Relaxed point defects in MgZn4O5 (P3m1)

Each is one defect in a periodic cell, named by the atoms that it adds and removes. Nearby atoms may have rearranged, and its site needn't be the most stable one. Unless it was free, the lattice is the bulk crystal's, which may come from another functional.

One O vacancy (Mg18O89Zn72, charge +2), relaxed in r2SCAN:
179
Lattice="9.7352 0 0 4.8676 8.4309 0 0 0 25.9006" pbc="T T T"
Mg 3.246 -0.001 0.01
Mg 6.49 -0.001 0.01
Mg 4.868 2.812 0.009
Mg 3.247 5.619 0.009
Mg 6.489 5.619 0.009
Mg 9.736 5.621 0.008
O 3.242 1.877 0.537
O 6.496 1.877 0.537
O 9.737 1.874 0.525
O 4.869 4.684 0.548
O 8.114 4.68 0.536
O 11.359 4.68 0.536
O 6.487 7.497 0.535
O 9.736 7.494 0.548
O 12.986 7.497 0.536
Zn 3.24 1.872 2.522
Zn 6.491 1.872 2.522
Zn 9.733 1.871 2.51
Zn 4.865 4.681 2.53
Zn 8.11 4.679 2.521
Zn 11.355 4.679 2.521
Zn 6.485 7.493 2.521
Zn 9.733 7.491 2.531
Zn 12.981 7.493 2.521
O 9.734 0.001 3.148
O 4.866 2.806 3.148
O 8.114 2.808 3.148
O 11.354 2.808 3.148
O 6.491 5.62 3.148
O 9.733 5.616 3.148
O 12.976 5.62 3.148
O 8.109 8.429 3.148
O 11.359 8.43 3.148
Mg 0.001 -0.001 5.115
Mg 1.622 2.808 5.115
Mg 4.868 2.807 5.115
Mg 8.114 2.808 5.114
Mg 3.244 5.619 5.115
Mg 6.491 5.619 5.115
Mg 9.735 5.616 5.116
Mg 8.112 8.429 5.115
Mg 11.36 8.429 5.115
O 3.245 1.873 5.693
O 6.492 1.873 5.693
O 9.736 1.872 5.696
O 4.869 4.683 5.69
O 8.113 4.681 5.694
O 11.359 4.682 5.694
O 6.49 7.493 5.694
O 9.737 7.492 5.688
O 12.983 7.493 5.693
Zn 9.733 7.489 7.65
Zn 3.241 1.871 7.655
Zn 6.488 1.871 7.655
Zn 9.732 1.868 7.657
Zn 4.865 4.679 7.651
Zn 8.108 4.677 7.656
Zn 11.357 4.677 7.656
Zn 6.484 7.489 7.656
Zn 12.981 7.489 7.655
O 1.62 2.806 8.307
O 4.866 2.808 8.3
O 8.111 2.806 8.307
O 3.245 5.615 8.301
O 6.486 5.615 8.302
O 9.733 5.616 8.292
O 4.865 8.428 8.309
O 8.11 8.427 8.292
O 11.356 8.427 8.292
Zn 3.25 0.001 10.245
Zn 6.491 0 10.246
Zn 9.74 5.625 10.245
Zn 0.003 0.004 10.265
Zn 1.624 2.812 10.263
Zn 4.872 2.822 10.255
Zn 8.118 2.812 10.263
Zn 3.258 5.618 10.256
Zn 6.485 5.617 10.257
O 3.251 1.875 10.907
O 6.491 1.874 10.907
O 9.738 1.875 10.932
O 4.87 4.684 10.947
O 8.115 4.688 10.908
O 11.362 4.688 10.908
O 6.494 7.493 10.908
O 9.737 7.495 10.906
O 12.981 7.493 10.908
Zn 3.271 1.853 12.845
Zn 6.462 1.853 12.846
Zn 8.114 4.714 12.846
Zn 11.354 4.715 12.846
Zn 6.517 7.478 12.846
Zn 12.949 7.477 12.847
Zn 9.734 1.872 12.875
Zn 4.866 4.681 12.906
Zn 9.733 7.492 12.859
O 1.624 2.81 13.523
O 8.111 2.811 13.525
O 9.735 5.619 13.528
O 4.867 8.429 13.524
O 8.111 8.43 13.528
O 11.357 8.43 13.528
O 4.867 2.803 13.573
O 6.495 5.622 13.572
O 12.974 5.622 13.573
Zn 1.959 3.007 15.374
Zn 7.784 3.006 15.378
Zn 4.87 8.053 15.379
Zn 4.87 2.8 15.545
Zn 6.503 5.628 15.543
Zn 9.739 5.646 15.488
Zn 12.973 5.629 15.544
Zn 8.134 8.425 15.488
Zn 11.343 8.424 15.488
O 4.87 4.686 16.141
O 9.737 7.497 16.136
O 3.238 1.855 16.166
O 6.502 1.855 16.166
O 8.137 4.691 16.167
O 11.337 4.689 16.167
O 6.506 7.513 16.167
O 12.968 7.514 16.167
Zn 4.865 4.683 18.148
Zn 9.733 7.494 18.131
Zn 3.255 1.859 18.175
Zn 6.473 1.858 18.175
Zn 8.116 4.704 18.175
Zn 11.35 4.703 18.176
Zn 6.507 7.489 18.175
Zn 12.958 7.489 18.176
Zn 9.732 1.874 18.674
O 1.638 2.821 18.735
O 4.865 2.814 18.737
O 8.091 2.823 18.733
O 3.247 5.618 18.737
O 6.484 5.619 18.736
O 9.733 5.629 18.746
O 4.866 8.409 18.733
O 8.117 8.427 18.745
O 11.349 8.427 18.745
Zn 4.87 2.82 20.746
Zn 3.253 5.623 20.745
Zn 6.487 5.624 20.745
Zn 3.261 0 20.751
Zn 6.481 0 20.751
Zn 1.68 2.847 20.796
Zn 8.059 2.848 20.794
Zn 9.739 5.639 20.751
Zn 4.87 8.376 20.796
O 9.737 1.88 21.202
O 3.26 1.87 21.324
O 6.479 1.87 21.324
O 4.87 4.688 21.322
O 8.115 4.705 21.321
O 11.36 4.705 21.323
O 6.506 7.493 21.322
O 9.738 7.499 21.33
O 12.969 7.492 21.323
Zn 3.253 1.866 23.33
Zn 6.478 1.866 23.329
Zn 9.733 1.873 23.269
Zn 4.865 4.683 23.326
Zn 8.111 4.697 23.327
Zn 11.356 4.697 23.328
Zn 6.5 7.487 23.328
Zn 9.733 7.493 23.327
Zn 12.967 7.487 23.329
O 9.734 0.009 23.882
O 4.866 2.812 23.924
O 8.119 2.807 23.884
O 11.348 2.807 23.884
O 3.246 5.619 23.924
O 6.486 5.619 23.923
O 9.734 5.623 23.924
O 8.113 8.429 23.925
O 11.355 8.43 23.925
Mg 0.001 0.003 25.882
Mg 1.621 2.809 25.883
Mg 8.115 2.809 25.882

One O vacancy (Mg18O89Zn72, charge +1, atomic moments summing to 0.6 μB), relaxed in r2SCAN:
179
Lattice="9.7352 0 0 4.8676 8.4309 0 0 0 25.9006" pbc="T T T"
Mg 3.246 0.001 0.001
Mg 6.493 0.001 0.001
Mg 4.87 2.81 0.001
Mg 3.247 5.621 0.002
Mg 6.492 5.621 0.001
Mg 9.738 5.62 0.002
O 9.738 1.875 0.55
O 3.247 1.875 0.551
O 6.494 1.875 0.552
O 4.871 4.685 0.553
O 8.116 4.683 0.552
O 11.361 4.683 0.552
O 6.491 7.496 0.552
O 9.738 7.495 0.552
O 12.984 7.496 0.552
Zn 3.243 1.871 2.533
Zn 6.49 1.871 2.533
Zn 9.734 1.871 2.531
Zn 4.866 4.681 2.534
Zn 8.111 4.68 2.533
Zn 11.357 4.68 2.533
Zn 6.488 7.492 2.533
Zn 9.734 7.491 2.534
Zn 12.98 7.492 2.533
O 1.622 2.808 3.165
O 4.867 2.808 3.164
O 8.113 2.808 3.165
O 3.244 5.619 3.165
O 6.49 5.619 3.165
O 9.735 5.618 3.164
O 4.867 8.43 3.164
O 8.112 8.429 3.165
O 11.358 8.429 3.165
Mg 1.624 2.809 5.135
Mg 4.869 2.809 5.135
Mg 8.113 2.809 5.135
Mg 3.246 5.619 5.135
Mg 6.491 5.619 5.135
Mg 9.736 5.62 5.135
Mg 4.869 8.429 5.134
Mg 8.114 8.43 5.136
Mg 11.358 8.43 5.136
O 3.247 1.873 5.706
O 6.492 1.873 5.706
O 9.737 1.873 5.702
O 4.869 4.683 5.706
O 8.114 4.684 5.705
O 11.36 4.683 5.705
O 6.492 7.493 5.705
O 9.737 7.493 5.707
O 12.982 7.493 5.705
Zn 3.242 1.87 7.678
Zn 6.487 1.87 7.677
Zn 9.732 1.87 7.672
Zn 4.864 4.681 7.678
Zn 8.11 4.681 7.676
Zn 11.355 4.681 7.676
Zn 6.487 7.49 7.676
Zn 9.732 7.491 7.679
Zn 12.977 7.491 7.677
O 4.865 2.808 8.317
O 8.111 2.807 8.314
O 11.355 2.807 8.314
O 6.488 5.618 8.317
O 9.733 5.617 8.316
O 12.978 5.618 8.317
O 8.11 8.428 8.316
O 11.356 8.428 8.316
O 14.601 8.429 8.314
Zn 0.002 0.001 10.284
Zn 3.247 0.002 10.289
Zn 6.494 0.002 10.289
Zn 1.625 2.811 10.285
Zn 4.87 2.812 10.29
Zn 8.115 2.811 10.284
Zn 3.249 5.62 10.29
Zn 6.491 5.62 10.289
Zn 9.738 5.62 10.288
O 3.244 1.875 10.931
O 6.494 1.876 10.931
O 9.737 1.874 10.93
O 4.869 4.684 10.933
O 8.114 4.681 10.929
O 11.36 4.681 10.931
O 6.489 7.495 10.929
O 9.737 7.494 10.922
O 12.984 7.495 10.931
Zn 3.246 1.869 12.895
Zn 6.483 1.869 12.895
Zn 9.733 1.871 12.888
Zn 4.865 4.682 12.902
Zn 8.111 4.688 12.892
Zn 11.355 4.686 12.895
Zn 6.494 7.49 12.892
Zn 9.733 7.492 12.89
Zn 12.973 7.489 12.894
O 6.489 -0.001 13.527
O 4.866 2.807 13.539
O 6.491 5.621 13.537
O 9.734 5.619 13.527
O 12.977 5.62 13.539
O 8.11 8.43 13.527
O 9.735 0.009 13.552
O 8.122 2.805 13.552
O 11.345 2.803 13.553
Zn 1.676 2.843 15.488
Zn 4.866 2.813 15.506
Zn 8.049 2.851 15.485
Zn 3.245 5.621 15.507
Zn 6.49 5.621 15.503
Zn 9.737 5.635 15.492
Zn 4.868 8.356 15.485
Zn 8.124 8.428 15.492
Zn 11.349 8.429 15.492
O 3.227 1.871 16.13
O 6.506 1.872 16.13
O 4.868 4.686 16.129
O 8.125 4.676 16.131
O 11.345 4.672 16.13
O 6.488 7.51 16.132
O 9.736 7.496 16.132
O 12.984 7.511 16.132
Zn 3.256 1.863 18.121
Zn 6.473 1.863 18.121
Zn 4.864 4.684 18.115
Zn 8.112 4.704 18.121
Zn 11.353 4.703 18.121
Zn 6.504 7.486 18.122
Zn 9.732 7.495 18.118
Zn 12.961 7.487 18.122
Zn 9.734 1.877 18.197
O 3.244 0 18.724
O 6.486 0 18.724
O 9.733 0.009 18.683
O 4.865 2.813 18.718
O 8.116 2.809 18.683
O 11.351 2.809 18.686
O 3.244 5.62 18.719
O 6.486 5.62 18.718
O 9.733 5.624 18.724
Zn 3.254 0.002 20.718
Zn 6.489 0.002 20.719
Zn 1.639 2.822 20.711
Zn 4.872 2.818 20.713
Zn 8.106 2.821 20.709
Zn 3.252 5.624 20.714
Zn 6.491 5.624 20.714
Zn 9.739 5.628 20.718
Zn 4.872 8.426 20.71
O 3.249 1.879 21.306
O 6.495 1.879 21.305
O 9.74 1.88 21.27
O 4.871 4.688 21.314
O 8.115 4.686 21.304
O 11.363 4.687 21.306
O 6.491 7.499 21.304
O 9.738 7.497 21.321
O 12.986 7.499 21.304
Zn 3.244 1.872 23.306
Zn 6.489 1.872 23.305
Zn 9.734 1.873 23.277
Zn 4.866 4.683 23.311
Zn 8.111 4.683 23.305
Zn 11.357 4.683 23.306
Zn 6.488 7.493 23.304
Zn 9.734 7.493 23.315
Zn 12.979 7.493 23.304
O 3.243 0 23.921
O 6.492 0.001 23.921
O 9.735 0.006 23.91
O 4.868 2.809 23.92
O 8.117 2.807 23.911
O 11.353 2.807 23.911
O 6.491 5.622 23.92
O 9.735 5.618 23.921
O 12.979 5.621 23.921
Mg 0.002 0.002 25.894
Mg 1.623 2.81 25.895
Mg 8.116 2.81 25.895

One Mg vacancy (Mg17O90Zn72, charge -2), relaxed in r2SCAN:
179
Lattice="9.7352 0 0 4.8676 8.4309 0 0 0 25.9006" pbc="T T T"
Mg 9.736 5.621 0.012
Mg 0 0 0.308
O 3.252 1.878 0.525
O 6.487 1.878 0.525
O 9.738 1.959 0.497
O 4.869 4.68 0.525
O 8.114 4.685 0.537
O 11.359 4.685 0.537
O 6.565 7.454 0.498
O 9.737 7.496 0.537
O 12.907 7.453 0.498
Zn 3.24 1.869 2.521
Zn 6.492 1.869 2.521
Zn 4.865 4.688 2.521
Zn 8.113 4.683 2.534
Zn 11.354 4.683 2.534
Zn 9.733 7.49 2.533
O 14.601 8.43 2.503
Zn 9.735 1.9 2.561
Zn 6.513 7.481 2.561
Zn 12.955 7.479 2.563
O 3.259 0.009 3.136
O 6.474 0.009 3.135
O 1.639 2.817 3.135
O 4.867 2.81 3.13
O 8.095 2.816 3.132
O 3.244 5.601 3.135
O 6.487 5.602 3.132
O 9.734 5.62 3.147
Mg 3.224 0.005 5.123
Mg 6.516 0.005 5.121
Mg 1.616 2.789 5.122
Mg 4.869 2.811 5.114
Mg 8.121 2.787 5.119
Mg 3.264 5.642 5.121
Mg 6.473 5.639 5.12
Mg 9.735 5.62 5.145
O 3.264 1.885 5.688
O 6.475 1.884 5.689
O 9.736 2.053 5.729
O 4.869 4.665 5.689
O 8.095 4.674 5.675
O 11.379 4.678 5.676
O 6.646 7.406 5.728
O 12.836 7.412 5.726
O 9.74 7.515 5.676
Zn 9.732 1.819 7.586
Zn 8.092 4.671 7.637
Zn 11.372 4.672 7.639
Zn 6.443 7.515 7.586
Zn 9.733 7.509 7.639
Zn 13.02 7.515 7.588
Zn 3.23 1.864 7.657
Zn 6.5 1.864 7.658
Zn 4.865 4.694 7.658
O 3.244 0.002 8.329
O 6.488 0.002 8.329
O 1.625 2.807 8.329
O 4.865 2.808 8.311
O 8.107 2.806 8.33
O 3.247 5.616 8.33
O 6.484 5.616 8.33
O 9.733 5.617 8.275
O 4.866 8.429 8.361
Zn 9.739 5.623 10.233
Zn 0.004 0.003 10.293
Zn 3.244 0 10.276
Zn 6.497 0.001 10.276
Zn 1.622 2.811 10.276
Zn 4.87 2.812 10.272
Zn 8.12 2.812 10.276
Zn 3.249 5.627 10.276
Zn 6.494 5.627 10.277
O 3.249 1.876 10.942
O 6.49 1.877 10.942
O 4.87 4.683 10.942
O 8.124 4.691 10.93
O 11.352 4.69 10.929
O 9.738 7.487 10.929
O 9.737 1.878 10.954
O 6.495 7.494 10.953
O 12.98 7.495 10.953
Zn 3.245 1.873 12.899
Zn 6.488 1.873 12.899
Zn 9.734 1.874 12.906
Zn 4.866 4.681 12.899
Zn 8.115 4.685 12.886
Zn 11.353 4.685 12.885
Zn 6.49 7.492 12.906
Zn 9.734 7.49 12.885
Zn 12.978 7.492 12.906
O -0.001 0 13.549
O 3.249 -0.001 13.542
O 6.486 -0.001 13.542
O 1.624 2.814 13.542
O 4.867 2.81 13.55
O 8.11 2.814 13.542
O 3.242 5.617 13.542
O 6.492 5.617 13.542
O 9.735 5.621 13.544
Zn 0.005 0.004 15.513
Zn 3.251 0.004 15.506
Zn 6.494 0.003 15.506
Zn 1.628 2.815 15.506
Zn 4.872 2.814 15.516
Zn 8.117 2.815 15.506
Zn 3.249 5.624 15.506
Zn 6.496 5.624 15.506
Zn 9.739 5.624 15.51
O 3.246 1.875 16.142
O 6.497 1.875 16.142
O 9.739 1.878 16.144
O 4.872 4.69 16.142
O 8.115 4.686 16.142
O 11.363 4.686 16.141
O 6.495 7.497 16.144
O 9.739 7.498 16.141
O 12.984 7.497 16.143
Zn 3.237 1.868 18.121
Zn 6.495 1.868 18.12
Zn 9.733 1.87 18.122
Zn 4.866 4.691 18.12
Zn 8.105 4.679 18.12
Zn 11.362 4.679 18.119
Zn 6.487 7.494 18.122
Zn 9.734 7.5 18.119
Zn 12.981 7.494 18.121
O 4.867 2.81 18.715
O 8.115 2.808 18.749
O 11.353 2.808 18.748
O 6.49 5.624 18.75
O 9.734 5.62 18.716
O 12.979 5.624 18.749
O 8.109 8.428 18.748
O 11.36 8.429 18.748
O -0.001 0 18.755
Zn 0.004 0.003 20.749
Zn 4.872 2.814 20.701
Zn 8.127 2.809 20.745
Zn 11.351 2.808 20.744
Zn 6.495 5.635 20.746
Zn 9.74 5.624 20.701
Zn 12.985 5.635 20.745
Zn 8.106 8.428 20.744
Zn 11.372 8.429 20.745
O 3.253 1.879 21.313
O 6.489 1.88 21.313
O 4.872 4.681 21.314
O 8.123 4.69 21.316
O 11.356 4.69 21.314
O 9.738 7.491 21.314
O 9.738 1.869 21.369
O 6.488 7.5 21.369
O 12.989 7.5 21.368
Zn 3.246 1.874 23.307
Zn 6.487 1.873 23.308
Zn 4.866 4.681 23.309
Zn 8.116 4.685 23.31
Zn 11.351 4.685 23.309
Zn 9.733 7.487 23.309
Zn 9.733 1.836 23.392
Zn 6.457 7.51 23.393
Zn 13.009 7.51 23.392
O 3.256 0.006 23.906
O 6.477 0.005 23.906
O 1.633 2.816 23.906
O 4.867 2.81 23.914
O 8.1 2.816 23.907
O 3.243 5.606 23.906
O 6.49 5.606 23.907
O 9.735 5.62 23.923
O 14.601 8.429 24.057
Mg 3.257 0.002 25.892
Mg 6.48 0.001 25.893
Mg 1.63 2.819 25.892
Mg 4.869 2.812 25.897
Mg 8.108 2.819 25.893
Mg 3.241 5.612 25.893
Mg 6.496 5.613 25.894

One Mg vacancy (Mg17O90Zn72, charge -1, atomic moments summing to 0.9 μB), relaxed in r2SCAN:
179
Lattice="9.7352 0 0 4.8676 8.4309 0 0 0 25.9006" pbc="T T T"
Mg 9.736 5.621 -0.001
Mg 0.002 0.002 0.271
O 3.252 1.878 0.536
O 6.487 1.877 0.535
O 9.738 1.957 0.512
O 4.869 4.68 0.535
O 8.113 4.685 0.546
O 11.361 4.685 0.545
O 6.563 7.456 0.512
O 9.738 7.497 0.545
O 12.912 7.455 0.512
Zn 3.238 1.87 2.517
Zn 6.493 1.872 2.514
Zn 9.732 1.903 2.543
Zn 4.867 4.687 2.514
Zn 8.113 4.683 2.527
Zn 11.353 4.682 2.525
Zn 6.514 7.477 2.541
Zn 9.732 7.49 2.524
Zn 12.953 7.478 2.536
O 14.6 8.429 2.56
O 4.866 2.809 3.143
O 3.256 0.006 3.153
O 6.478 0.006 3.151
O 1.633 2.817 3.155
O 8.099 2.817 3.153
O 3.244 5.607 3.151
O 6.489 5.606 3.151
O 9.736 5.621 3.163
Mg 3.228 0.014 5.121
Mg 6.497 0.025 5.115
Mg 1.622 2.79 5.124
Mg 4.869 2.811 5.117
Mg 8.112 2.799 5.125
Mg 3.268 5.614 5.115
Mg 6.478 5.621 5.122
Mg 9.732 5.617 5.145
O 3.26 1.883 5.701
O 6.478 1.885 5.702
O 4.87 4.668 5.702
O 8.101 4.679 5.696
O 11.373 4.682 5.698
O 9.74 7.508 5.697
O 9.732 2.06 5.783
O 6.647 7.399 5.78
O 12.817 7.4 5.786
Zn 9.738 1.834 7.653
Zn 3.241 1.87 7.668
Zn 6.497 1.873 7.672
Zn 4.871 4.688 7.672
Zn 8.1 4.675 7.66
Zn 11.364 4.675 7.662
Zn 6.457 7.514 7.651
Zn 9.731 7.501 7.661
Zn 13.015 7.513 7.66
O 3.243 0.003 8.327
O 6.491 0.001 8.323
O 1.627 2.806 8.33
O 4.865 2.808 8.313
O 8.108 2.806 8.333
O 3.247 5.62 8.324
O 6.485 5.619 8.332
O 9.735 5.62 8.3
O 14.595 8.424 8.378
Zn 0.003 0.002 10.34
Zn 3.248 0.001 10.292
Zn 6.495 0.002 10.29
Zn 1.624 2.812 10.294
Zn 4.873 2.814 10.287
Zn 8.118 2.814 10.293
Zn 3.249 5.623 10.29
Zn 6.496 5.623 10.292
Zn 9.737 5.622 10.276
O 3.25 1.876 10.929
O 6.492 1.875 10.932
O 9.739 1.881 10.944
O 4.87 4.685 10.931
O 8.12 4.688 10.932
O 11.358 4.688 10.926
O 6.499 7.494 10.942
O 9.739 7.493 10.925
O 12.976 7.492 10.941
Zn 3.245 1.872 12.904
Zn 6.487 1.873 12.905
Zn 9.733 1.875 12.914
Zn 4.866 4.68 12.905
Zn 8.113 4.683 12.905
Zn 11.354 4.683 12.901
Zn 6.491 7.49 12.913
Zn 9.734 7.49 12.901
Zn 12.976 7.49 12.913
O 3.247 -0.001 13.529
O 1.624 2.811 13.53
O 4.866 2.809 13.535
O 8.109 2.81 13.532
O 3.243 5.617 13.53
O 6.489 5.617 13.532
O 9.735 5.62 13.534
O 4.866 8.429 13.531
O 11.354 8.43 13.53
Zn 0.004 0.003 15.508
Zn 3.25 0.003 15.506
Zn 6.493 0.003 15.506
Zn 1.627 2.814 15.506
Zn 4.871 2.813 15.514
Zn 8.116 2.814 15.508
Zn 3.248 5.622 15.507
Zn 6.494 5.623 15.508
Zn 9.739 5.623 15.512
O 3.246 1.875 16.131
O 6.495 1.875 16.131
O 9.739 1.875 16.13
O 4.87 4.688 16.131
O 8.115 4.686 16.132
O 11.362 4.685 16.131
O 6.493 7.497 16.13
O 9.738 7.498 16.131
O 12.984 7.497 16.13
Zn 3.238 1.869 18.116
Zn 6.494 1.87 18.116
Zn 9.734 1.869 18.114
Zn 4.866 4.689 18.116
Zn 8.107 4.68 18.116
Zn 11.36 4.68 18.116
Zn 6.486 7.494 18.114
Zn 9.733 7.498 18.116
Zn 12.982 7.495 18.114
O -0.001 -0.001 18.742
O 4.867 2.81 18.71
O 8.116 2.808 18.731
O 11.353 2.808 18.731
O 6.49 5.624 18.731
O 9.735 5.62 18.712
O 12.979 5.624 18.73
O 8.108 8.428 18.731
O 11.361 8.428 18.73
Zn 0.004 0.003 20.735
Zn 4.872 2.814 20.695
Zn 8.128 2.81 20.724
Zn 11.351 2.808 20.723
Zn 6.496 5.635 20.724
Zn 9.74 5.625 20.696
Zn 12.985 5.634 20.722
Zn 8.106 8.428 20.723
Zn 11.372 8.43 20.722
O 3.25 1.878 21.299
O 6.492 1.879 21.301
O 4.872 4.684 21.301
O 8.12 4.689 21.304
O 11.358 4.688 21.302
O 9.739 7.494 21.301
O 9.738 1.87 21.358
O 6.488 7.499 21.357
O 12.988 7.499 21.354
Zn 3.246 1.874 23.286
Zn 6.488 1.874 23.288
Zn 4.867 4.681 23.288
Zn 8.116 4.685 23.291
Zn 11.352 4.685 23.289
Zn 9.734 7.488 23.288
Zn 9.734 1.839 23.372
Zn 6.46 7.51 23.371
Zn 13.008 7.51 23.368
O 3.257 0.006 23.903
O 6.478 0.005 23.902
O 1.634 2.817 23.904
O 4.867 2.81 23.91
O 8.101 2.817 23.905
O 3.244 5.607 23.903
O 6.49 5.607 23.904
O 9.735 5.621 23.92
O 4.866 8.43 24.055
Mg 3.257 0.002 25.878
Mg 6.481 0.002 25.877
Mg 1.63 2.819 25.879
Mg 4.869 2.811 25.884
Mg 8.108 2.819 25.88
Mg 3.242 5.611 25.878
Mg 6.496 5.613 25.88

One interstitial Mg atom (Mg19O90Zn72, charge +2), relaxed in r2SCAN:
181
Lattice="9.7352 0 0 4.8676 8.4309 0 0 0 25.9006" pbc="T T T"
Mg 0 0.001 0.001
Mg 3.244 0.001 -0.001
Mg 1.622 2.81 0
Mg 4.861 2.807 0.019
Mg 8.119 2.808 0.02
Mg 6.491 5.628 0.018
Mg 9.743 5.626 0.015
Mg 12.974 5.624 0.016
Mg 11.357 8.425 0.017
O 3.24 1.871 0.543
O 6.491 1.873 0.537
O 9.741 1.872 0.542
O 4.867 4.686 0.536
O 8.116 4.687 0.536
O 11.358 4.68 0.547
O 6.491 7.501 0.541
O 9.731 7.498 0.546
O 12.984 7.497 0.546
Zn 3.235 1.867 2.531
Zn 6.486 1.869 2.529
Zn 9.736 1.868 2.53
Zn 4.862 4.682 2.529
Zn 8.111 4.682 2.528
Zn 11.353 4.677 2.533
Zn 6.487 7.497 2.529
Zn 9.727 7.493 2.533
Zn 12.98 7.493 2.533
O 4.864 2.808 3.144
O 8.11 2.808 3.143
O 6.487 5.619 3.143
O 9.732 5.619 3.149
O 12.977 5.619 3.148
O 11.355 8.428 3.148
O 11.355 2.808 3.156
O 4.866 8.429 3.155
O 8.109 8.429 3.156
Mg -0.001 0 5.125
Mg 3.244 -0.001 5.126
Mg 6.489 0 5.121
Mg 4.866 2.809 5.117
Mg 8.111 2.81 5.117
Mg 11.356 2.81 5.127
Mg 3.244 5.619 5.121
Mg 6.489 5.619 5.116
Mg 9.733 5.619 5.121
O 3.247 1.875 5.693
O 6.49 1.875 5.692
O 9.732 1.875 5.693
O 4.869 4.683 5.692
O 8.11 4.683 5.692
O 11.357 4.686 5.692
O 6.49 7.491 5.692
O 9.736 7.493 5.692
O 12.978 7.493 5.691
Zn 3.246 1.873 7.66
Zn 6.484 1.872 7.66
Zn 9.723 1.871 7.661
Zn 4.865 4.677 7.66
Zn 8.103 4.677 7.66
Zn 11.352 4.683 7.66
Zn 6.483 7.483 7.66
Zn 9.732 7.488 7.659
Zn 12.971 7.488 7.659
O 6.485 0 8.303
O 4.867 2.809 8.317
O 8.104 2.809 8.316
O 11.353 2.807 8.29
O 3.244 5.615 8.303
O 6.485 5.613 8.316
O 9.726 5.615 8.303
O 8.108 8.427 8.29
O 14.597 8.426 8.292
Zn 0.002 0.002 10.253
Zn 3.247 0.002 10.25
Zn 6.492 0.011 10.266
Zn 1.625 2.812 10.251
Zn 4.878 2.817 10.281
Zn 8.107 2.816 10.281
Zn 3.256 5.617 10.267
Zn 6.492 5.612 10.281
Zn 9.729 5.617 10.265
O 3.247 1.875 10.903
O 9.737 1.875 10.904
O 11.359 4.685 10.9
O 6.492 7.494 10.904
O 9.736 7.495 10.899
O 12.981 7.495 10.9
O 6.491 1.876 10.953
O 4.871 4.684 10.954
O 8.113 4.684 10.953
Zn 3.256 1.877 12.847
Zn 9.721 1.876 12.848
Zn 11.356 4.704 12.845
Zn 6.488 7.478 12.848
Zn 9.754 7.479 12.844
Zn 12.957 7.479 12.844
Zn 6.489 1.88 12.911
Zn 4.876 4.677 12.913
Zn 8.103 4.678 12.912
O 11.357 2.812 13.495
O 9.738 5.621 13.537
O 12.977 5.62 13.537
O 8.116 8.427 13.493
O 11.357 8.426 13.536
O 14.597 8.426 13.495
O 4.851 2.799 13.59
O 8.129 2.8 13.589
O 6.491 5.639 13.592
Zn 11.365 2.934 15.398
Zn 8.225 8.373 15.397
Zn 14.5 8.371 15.399
Zn 6.496 0.006 15.488
Zn 4.853 2.802 15.545
Zn 8.142 2.805 15.542
Zn 3.253 5.622 15.489
Zn 9.743 5.624 15.489
Zn 6.5 5.655 15.547
O 3.163 1.824 16.244
O 9.83 1.819 16.245
O 6.498 1.876 16.16
O 4.874 4.689 16.161
O 8.122 4.69 16.163
O 11.363 4.706 16.154
O 9.759 7.486 16.153
O 12.964 7.484 16.155
O 6.493 7.606 16.247
Mg 1.637 0.944 17.207
Zn 6.493 1.85 18.122
Zn 4.849 4.7 18.123
Zn 8.14 4.701 18.124
Zn 11.359 4.676 18.123
Zn 9.73 7.5 18.123
Zn 12.983 7.495 18.125
Zn 9.499 2.002 18.332
Zn 6.484 7.232 18.348
Zn 3.478 2.013 18.357
O 0.096 0.058 18.634
O 3.145 0.062 18.628
O 1.622 2.691 18.628
O 9.745 5.627 18.744
O 12.977 5.622 18.745
O 11.359 8.428 18.744
O 5.008 2.892 18.861
O 7.98 2.893 18.856
O 6.495 5.466 18.857
Zn 0.003 0.005 20.724
Zn 3.247 0.004 20.723
Zn 1.624 2.812 20.722
Zn 6.496 0.005 20.752
Zn 3.25 5.626 20.753
Zn 9.743 5.628 20.752
Zn 4.915 2.839 20.876
Zn 8.078 2.837 20.867
Zn 6.494 5.577 20.87
O 3.249 1.878 21.269
O 9.739 1.876 21.276
O 11.363 4.669 21.293
O 6.493 7.499 21.271
O 9.724 7.508 21.294
O 12.998 7.506 21.297
O 6.496 1.847 21.392
O 4.846 4.704 21.391
O 8.143 4.702 21.387
Zn 3.238 1.871 23.31
Zn 9.739 1.87 23.313
Zn 11.356 4.681 23.316
Zn 6.488 7.5 23.311
Zn 9.732 7.495 23.317
Zn 12.98 7.494 23.319
Zn 6.49 1.857 23.392
Zn 4.853 4.692 23.391
Zn 8.125 4.692 23.388
O 0.001 0.001 23.901
O 3.242 0.002 23.899
O 1.622 2.808 23.901
O 4.854 2.803 23.924
O 8.125 2.805 23.926
O 6.49 5.636 23.924
O 9.753 5.632 23.925
O 12.961 5.63 23.927
O 11.356 8.41 23.928
